Relaxed surfaces of BiGaO3 (P31)

Miller indices refer to the conventional cell with roughly a = 5.7 Å, c = 6.9 Å. A slab's termination, or an adsorbate's site, needn't be the most stable one. Unless it was free, the lattice is the bulk crystal's, which may come from another functional.

A (10-12) slab (12 Bi, 12 Ga and 36 O atoms), relaxed in r2SCAN with the first 22 atoms held:
60
Lattice="5.5771 0 0 0 11.9383 0 0 0 25.746" pbc="T T F"
Bi 4.886 0.943 11.012
O 4.801 3.13 11.398
Ga 4.534 9.396 11.575
Bi 1.857 3.95 11.718
O 3.002 10.575 11.771
O 0.33 10.671 11.764
O 1.969 6.075 12.212
Ga 1.973 0.135 12.52
O 0.49 1.255 12.822
O 3.467 1.258 12.84
Bi 4.412 6.293 12.906
O 4.412 8.597 13.29
Ga 4.647 2.971 13.351
O 0.563 4.206 13.507
O 3.276 4.265 13.546
Bi 2.097 8.973 13.85
O 2.013 11.161 14.236
Ga 1.746 5.488 14.413
Bi 4.645 0.042 14.556
O 0.213 6.667 14.609
O 3.118 6.763 14.602
O 4.758 2.167 15.05
Bi 4.212 2.554 6.99
O 0.484 0.171 7.318
O 4.213 4.655 7.541
O 3.237 0.449 7.608
O 2.253 2.777 7.835
Ga 4.604 11.32 7.904
Bi 2.062 5.095 7.989
Ga 1.628 1.135 8.38
O 2.225 7.206 8.648
O 5.196 2.483 8.831
Bi 4.422 7.663 8.923
O 4.442 9.843 8.852
Ga 4.746 4.113 9.685
O 0.558 5.345 9.816
O 3.137 4.998 9.882
Bi 1.691 10.152 10.126
O 1.565 0.581 10.151
Ga 1.734 6.883 10.544
O 0.386 8.229 10.585
O 3.334 8.169 10.666
Ga 4.827 8.14 15.492
O 0.789 9.234 15.568
O 3.31 9.21 15.626
Bi 1.528 2.437 15.916
O 1.77 4.653 16.095
O 0.414 0.283 16.258
O 3.323 0.348 16.323
Ga 1.836 11.051 16.352
Ga 4.333 1.741 17.08
O 5.227 7.534 17.213
Bi 4.934 5.339 17.254
Bi 1.818 8.193 17.402
O 0.191 2.712 17.505
O 2.876 2.754 17.638
O 1.81 10.146 17.934
Ga 2.17 4.473 18.119
O 3.421 5.652 18.591
O 0.694 5.218 18.777
